Relaxed surfaces of CuTaO3 (R-3c)

Miller indices refer to the conventional cell with roughly a = 5.2 Å, c = 13.8 Å. A slab's termination, or an adsorbate's site, needn't be the most stable one. Unless it was free, the lattice is the bulk crystal's, which may come from another functional.

A (10-10) slab (14 Cu, 42 O and 14 Ta atoms), relaxed in r2SCAN:
70
Lattice="5.193 0 0 0 14.1316 0 0 0 24.355" pbc="T T F"
O 2.152 3.413 6.663
O 3.041 10.479 6.663
Cu 3.421 4.779 6.982
Cu 1.772 11.845 6.982
Cu 0.808 4.632 7.064
Cu 4.385 11.698 7.064
O 4.736 5.891 7.584
O 0.457 12.957 7.584
O 4.177 1.148 7.776
O 1.016 8.214 7.776
Ta 2.767 2.275 8.087
Ta 2.426 9.341 8.087
O 1.489 1.187 8.887
O 3.704 8.253 8.887
Ta 0.093 6.928 9.135
Ta 5.1 13.994 9.135
O 3.307 3.544 9.303
O 1.886 10.61 9.303
O 1.642 5.857 9.443
O 3.551 12.923 9.443
O 4.195 5.928 10.393
O 0.998 12.994 10.393
Cu 2.622 1.107 10.635
O 4.579 1.195 10.632
Cu 2.571 8.173 10.635
O 0.614 8.261 10.632
Ta 2.565 4.697 10.745
Ta 2.628 11.763 10.745
O 1.083 3.507 10.975
O 4.11 10.573 10.975
O 3.653 3.606 12.016
O 1.54 10.672 12.016
Ta 0 2.355 12.177
O 1.935 5.888 12.177
Cu 5.069 5.888 12.177
Ta 0 9.421 12.177
Cu 0.124 12.954 12.177
O 3.258 12.954 12.177
O 1.54 1.105 12.339
O 3.653 8.171 12.339
O 4.11 1.203 13.38
O 1.083 8.269 13.38
Ta 2.628 0.013 13.61
Ta 2.565 7.079 13.61
O 0.614 3.515 13.723
Cu 2.571 3.603 13.72
O 4.579 10.581 13.723
Cu 2.622 10.669 13.72
O 4.195 5.848 13.962
O 0.998 12.914 13.962
O 1.642 5.92 14.912
O 3.551 12.985 14.912
O 1.886 1.166 15.052
O 3.307 8.232 15.052
Ta 0.093 4.848 15.22
Ta 5.1 11.914 15.22
O 3.704 3.523 15.468
O 1.489 10.589 15.468
Ta 2.426 2.435 16.268
Ta 2.767 9.501 16.268
O 1.016 3.562 16.579
O 4.177 10.628 16.579
O 4.736 5.885 16.771
O 0.457 12.951 16.771
Cu 4.385 0.078 17.291
Cu 0.808 7.144 17.291
Cu 3.421 6.997 17.373
Cu 1.772 14.063 17.373
O 3.041 1.297 17.692
O 2.152 8.363 17.692

A (10-11) slab (12 Cu, 36 O and 12 Ta atoms), relaxed in r2SCAN:
60
Lattice="5.193 0 0 0 9.8867 0 0 0 27.7565" pbc="T T F"
O 0.748 0.464 7.34
Cu 1.86 1.908 7.278
O 3.01 3.343 7.385
Cu 4.905 3.262 7.727
O 4.039 5.898 7.788
Ta 2.848 4.805 8.647
Cu 0.383 6.388 8.603
Ta 5.117 0.068 8.928
O 3.653 8.774 8.988
O 0.992 3.882 9.08
O 1.99 6.548 9.48
O 4.602 1.696 9.632
O 1.118 9.188 10.134
O 3.679 4.231 10.22
Ta 2.751 7.996 10.582
Ta 0.217 3.178 10.738
O 4.219 7.02 11.249
O 1.67 2.091 11.288
O 3.268 9.658 11.675
Cu 2.641 4.721 11.823
O 0.681 4.775 11.756
Cu 0.032 9.635 11.832
O 4.295 2.429 12.249
O 1.639 7.399 12.161
Ta 2.738 1.348 12.765
Ta 0.097 6.346 12.828
O 1.122 0.276 13.399
O 3.702 5.277 13.396
Cu 0.151 2.941 13.878
O 2.13 2.941 13.878
Cu 2.535 7.884 13.878
O 4.586 7.884 13.878
O 3.702 0.604 14.361
O 1.122 5.606 14.358
Ta 0.097 9.422 14.929
Ta 2.738 4.533 14.991
O 4.295 3.453 15.507
O 1.639 8.369 15.595
Cu 2.641 1.16 15.933
Cu 0.032 6.133 15.925
O 0.681 1.107 16
O 3.268 6.11 16.082
O 1.67 3.79 16.468
O 4.219 8.748 16.508
Ta 0.217 2.703 17.018
Ta 2.751 7.772 17.174
O 3.679 1.65 17.537
O 1.118 6.579 17.622
O 4.602 4.185 18.125
O 1.99 9.22 18.276
O 0.992 1.999 18.676
Ta 5.117 5.813 18.829
O 3.653 6.994 18.769
Ta 2.848 1.076 19.11
Cu 0.383 9.38 19.154
Cu 4.905 2.619 20.029
O 4.039 9.87 19.968
O 3.01 2.538 20.372
O 0.748 5.417 20.417
Cu 1.86 3.973 20.479

A (02-21) slab (20 Cu, 60 O and 20 Ta atoms), relaxed in r2SCAN:
100
Lattice="5.193 0 0 0 19.0792 0 0 0 26.0035" pbc="T T F"
O 3.319 5.256 7.102
O 0.851 14.916 7.193
O 1.941 10.732 7.272
Cu 0.211 10.27 7.622
Cu 4.504 6.535 7.661
Cu 1.993 16.228 7.757
O 3.744 12.748 7.887
O 1.033 3.105 7.986
Ta 2.534 4.181 8.361
O 0.522 7.74 8.384
Ta 5.177 13.849 8.403
O 3.169 17.46 8.489
Cu 2.392 7.6 8.747
Ta 2.703 11.313 8.812
Cu 5.024 17.233 8.791
O 3.775 2.944 9.03
O 4.134 10.002 8.975
O 1.592 0.606 9.102
O 1.17 12.642 9.179
Ta 0.289 1.919 9.435
O 2.067 5.305 9.741
O 4.603 14.982 9.744
O 1.608 10.006 10.022
O 4.25 0.551 10.09
Ta 0.15 8.667 10.053
Ta 2.656 18.339 10.141
O 3.649 7.535 10.225
O 1.076 17.16 10.289
O 3.288 12.323 10.73
Cu 2.77 2.614 10.794
Cu 0.018 12.216 10.814
O 0.811 2.878 10.921
O 1.057 7.435 11.252
O 3.701 17.071 11.288
Ta 2.726 6.218 11.414
O 1.62 14.604 11.435
Ta 0.073 15.811 11.436
O 4.203 5.009 11.498
O 4.59 9.705 11.713
Cu 0.139 0.259 11.805
Cu 2.573 9.808 11.757
O 2.115 0.299 11.853
Ta 2.671 13.261 12.323
O 1.137 11.983 12.434
O 3.74 2.497 12.524
O 1.616 4.977 12.507
O 4.277 14.464 12.468
Ta 0.001 3.807 12.701
Cu 0.167 7.199 13.002
O 3.332 7.199 13.002
O 0.801 16.738 13.002
Cu 2.831 16.738 13.002
Ta 0.001 10.59 13.302
O 1.616 9.42 13.496
O 3.74 11.901 13.479
O 4.277 19.013 13.536
O 1.137 2.415 13.569
Ta 2.671 1.137 13.681
Cu 2.573 4.589 14.247
Cu 0.139 14.138 14.198
O 2.115 14.099 14.151
O 4.59 4.693 14.29
O 4.203 9.388 14.506
Ta 2.726 8.18 14.589
Ta 0.073 17.666 14.568
O 1.62 18.873 14.568
O 3.701 16.405 14.715
O 1.057 6.963 14.751
O 0.811 11.519 15.082
Cu 0.018 2.181 15.19
Cu 2.77 11.784 15.209
O 3.288 2.074 15.273
O 1.076 16.317 15.715
O 3.649 6.862 15.779
O 4.25 13.846 15.913
Ta 2.656 15.138 15.863
O 1.608 4.391 15.981
Ta 0.15 5.73 15.951
O 2.067 9.093 16.263
O 4.603 18.494 16.259
Ta 0.289 12.478 16.569
O 1.17 1.755 16.825
O 1.592 13.791 16.901
O 4.134 4.395 17.029
O 3.775 11.453 16.973
Ta 2.703 3.084 17.192
Cu 5.024 16.243 17.213
Cu 2.392 6.798 17.257
O 3.169 16.016 17.515
Ta 5.177 0.548 17.601
O 0.522 6.657 17.62
Ta 2.534 10.217 17.642
O 1.033 11.292 18.018
O 3.744 1.649 18.116
Cu 1.993 17.248 18.246
Cu 4.504 7.863 18.342
Cu 0.211 4.127 18.382
O 1.941 3.666 18.731
O 0.851 18.56 18.811
O 3.319 9.142 18.902

A (10-14) slab (8 Cu, 24 O and 8 Ta atoms), relaxed in r2SCAN:
40
Lattice="5.193 0 0 0 7.6253 0 0 0 25.3711" pbc="T T F"
O 1.03 0.593 7.347
O 4.163 4.405 7.347
Cu 4.704 1.494 7.687
Cu 0.489 5.306 7.687
O 3.087 2.126 8.317
O 2.106 5.939 8.317
Ta 2.303 0.299 8.627
Ta 2.89 4.111 8.627
O 1.131 3.528 9.569
O 4.062 7.341 9.569
O 1.47 0.564 10.26
O 3.723 4.376 10.26
Ta 0.252 3.682 11.231
Ta 4.941 7.494 11.231
O 4.602 1.91 11.291
O 0.591 5.723 11.291
Cu 2.619 1.811 11.354
Cu 2.574 5.624 11.354
O 1.72 3.261 12.385
O 3.473 7.074 12.385
O 0.876 0.275 12.986
O 4.317 4.088 12.986
Cu 5.17 1.725 14.018
Cu 0.023 5.538 14.018
O 3.187 1.627 14.08
Ta 2.849 3.668 14.14
O 2.006 5.439 14.08
Ta 2.344 7.48 14.14
O 1.127 2.973 15.112
O 4.066 6.785 15.112
O 1.466 0.008 15.802
O 3.727 3.821 15.802
Ta 0.293 3.238 16.744
Ta 4.9 7.051 16.744
O 4.703 1.41 17.055
O 0.49 5.223 17.055
Cu 3.086 2.043 17.685
Cu 2.107 5.856 17.685
O 1.567 2.944 18.024
O 3.626 6.757 18.024
